Relaxed surfaces of Ba4GeO3 (P21/m)

Miller indices refer to the conventional cell with roughly a = 6.8 Å, b = 4.0 Å, c = 14.4 Å, beta = 90.0°. A slab's termination, or an adsorbate's site, needn't be the most stable one. Unless it was free, the lattice is the bulk crystal's, which may come from another functional.

A (101) slab (16 Ba, 4 Ge and 12 O atoms), relaxed in RPBE with the first 16 atoms held:
32
Lattice="4.1203 0 0 0 16.2574 0 0 0 27.462" pbc="T T F"
Ba 3.09 2.991 10.875
Ge 1.03 0.346 11.35
O 1.03 4.962 11.505
Ba 3.09 6.873 11.797
O 1.03 8.873 12.185
Ba 3.09 10.806 12.579
O 1.03 12.728 12.885
Ba 3.09 14.836 13.334
Ba 1.03 4.359 14.128
O 3.09 6.467 14.577
Ba 1.03 8.389 14.882
O 3.09 10.321 15.277
Ba 1.03 12.321 15.665
O 3.09 14.233 15.957
Ge 3.09 2.591 16.112
Ba 1.03 16.203 16.587
Ba 1.03 1.586 7.956
O 3.09 3.293 8.43
Ba 1.03 5.547 8.705
O 3.09 7.103 9.195
Ba 1.03 9.397 9.557
Ge 3.09 15.851 9.915
O 3.09 11.029 9.968
Ba 1.03 13.16 10.247
Ba 3.09 6.035 17.215
Ge 1.03 3.344 17.547
O 1.03 8.166 17.494
Ba 3.09 9.797 17.905
O 1.03 12.091 18.267
Ba 3.09 13.648 18.757
O 1.03 15.901 19.032
Ba 3.09 1.35 19.506

A (101) slab (16 Ba, 4 Ge and 12 O atoms), relaxed in RPBE with the first 23 atoms held:
32
Lattice="4.1203 0 0 0 16.2574 0 0 0 27.462" pbc="T T F"
Ba 1.03 1.586 6.706
O 3.09 3.293 7.18
Ba 1.03 5.547 7.455
O 3.09 7.103 7.945
Ba 1.03 9.397 8.307
O 3.09 11.029 8.718
Ge 3.09 15.851 8.665
Ba 1.03 13.16 8.997
Ba 3.09 2.991 9.625
Ge 1.03 0.346 10.1
O 1.03 4.962 10.255
Ba 3.09 6.873 10.547
O 1.03 8.873 10.935
Ba 3.09 10.806 11.329
O 1.03 12.728 11.635
Ba 3.09 14.836 12.084
Ba 1.03 4.359 12.878
O 3.09 6.467 13.327
Ba 1.03 8.389 13.632
O 3.09 10.321 14.027
Ba 1.03 12.321 14.415
O 3.09 14.233 14.707
Ge 3.09 2.591 14.862
Ba 1.03 16.194 15.149
Ba 3.09 6.048 15.971
O 1.03 8.153 16.243
Ge 1.03 3.356 16.276
Ba 3.09 9.806 16.659
O 1.03 12.074 16.991
Ba 3.09 13.674 17.455
O 1.03 15.883 17.613
Ba 3.09 1.307 18.152

A (101) slab with N added as an adsorbate (32 Ba, 8 Ge, 1 N and 24 O atoms), relaxed in RPBE with the first 46 atoms held:
65
Lattice="8.2405 0 0 0 16.2574 0 0 0 27.462" pbc="T T F"
Ba 1.03 1.586 6.706
Ba 5.15 1.586 6.706
O 3.09 3.293 7.18
O 7.21 3.293 7.18
Ba 1.03 5.547 7.455
Ba 5.15 5.547 7.455
O 3.09 7.103 7.945
O 7.21 7.103 7.945
Ba 1.03 9.397 8.307
Ba 5.15 9.397 8.307
O 3.09 11.029 8.718
O 7.21 11.029 8.718
Ge 3.09 15.851 8.665
Ge 7.21 15.851 8.665
Ba 1.03 13.16 8.997
Ba 5.15 13.16 8.997
Ba 3.09 2.991 9.625
Ba 7.21 2.991 9.625
Ge 1.03 0.346 10.1
Ge 5.15 0.346 10.1
O 1.03 4.962 10.255
O 5.15 4.962 10.255
Ba 3.09 6.873 10.547
Ba 7.21 6.873 10.547
O 1.03 8.873 10.935
O 5.15 8.873 10.935
Ba 3.09 10.806 11.329
Ba 7.21 10.806 11.329
O 1.03 12.728 11.635
O 5.15 12.728 11.635
Ba 3.09 14.836 12.084
Ba 7.21 14.836 12.084
Ba 1.03 4.359 12.878
Ba 5.15 4.359 12.878
O 3.09 6.467 13.327
O 7.21 6.467 13.327
Ba 1.03 8.389 13.632
Ba 5.15 8.389 13.632
O 3.09 10.321 14.027
O 7.21 10.321 14.027
Ba 1.03 12.321 14.415
Ba 5.15 12.321 14.415
O 3.09 14.233 14.707
O 7.21 14.233 14.707
Ge 3.09 2.591 14.862
Ge 7.21 2.591 14.862
Ba 1.031 16.139 15.14
Ba 5.153 16.126 15.228
Ba 7.222 6.138 16.052
Ba 3.137 6.165 16.052
Ge 1.039 3.47 16.212
O 5.273 7.916 16.213
O 1.151 7.953 16.224
Ge 5.154 3.258 16.28
Ba 2.993 9.909 16.692
Ba 7.136 9.86 16.677
O 1.235 11.812 16.936
O 5.382 11.782 16.945
Ba 7.097 13.675 17.511
Ba 3.031 13.799 17.507
O 5.197 15.342 17.531
O 1.185 15.788 17.569
N 1.016 3.07 18.036
Ba 2.951 1.545 18.234
Ba 7.353 1.532 18.213

A (101) slab (32 Ba, 8 Ge and 24 O atoms), relaxed in RPBE with the first 46 atoms held:
64
Lattice="8.2405 0 0 0 16.2574 0 0 0 27.462" pbc="T T F"
Ba 1.03 1.586 6.706
Ba 5.15 1.586 6.706
O 3.09 3.293 7.18
O 7.21 3.293 7.18
Ba 1.03 5.547 7.455
Ba 5.15 5.547 7.455
O 3.09 7.103 7.945
O 7.21 7.103 7.945
Ba 1.03 9.397 8.307
Ba 5.15 9.397 8.307
O 3.09 11.029 8.718
O 7.21 11.029 8.718
Ge 3.09 15.851 8.665
Ge 7.21 15.851 8.665
Ba 1.03 13.16 8.997
Ba 5.15 13.16 8.997
Ba 3.09 2.991 9.625
Ba 7.21 2.991 9.625
Ge 1.03 0.346 10.1
Ge 5.15 0.346 10.1
O 1.03 4.962 10.255
O 5.15 4.962 10.255
Ba 3.09 6.873 10.547
Ba 7.21 6.873 10.547
O 1.03 8.873 10.935
O 5.15 8.873 10.935
Ba 3.09 10.806 11.329
Ba 7.21 10.806 11.329
O 1.03 12.728 11.635
O 5.15 12.728 11.635
Ba 3.09 14.836 12.084
Ba 7.21 14.836 12.084
Ba 1.03 4.359 12.878
Ba 5.15 4.359 12.878
O 3.09 6.467 13.327
O 7.21 6.467 13.327
Ba 1.03 8.389 13.632
Ba 5.15 8.389 13.632
O 3.09 10.321 14.027
O 7.21 10.321 14.027
Ba 1.03 12.321 14.415
Ba 5.15 12.321 14.415
O 3.09 14.233 14.707
O 7.21 14.233 14.707
Ge 3.09 2.591 14.862
Ge 7.21 2.591 14.862
Ba 1.05 16.193 15.157
Ba 5.172 16.192 15.158
Ba 3.096 6.072 15.984
Ba 7.217 6.071 15.984
O 1.093 8.074 16.235
O 5.21 8.08 16.236
Ge 1.034 3.328 16.289
Ge 5.153 3.329 16.288
Ba 2.973 9.824 16.674
Ba 7.091 9.825 16.676
O 1.262 11.982 16.974
O 5.379 11.98 16.973
Ba 3.067 13.692 17.458
Ba 7.191 13.695 17.457
O 1.303 15.782 17.601
O 5.433 15.799 17.606
Ba 3.053 1.333 18.169
Ba 7.169 1.336 18.172
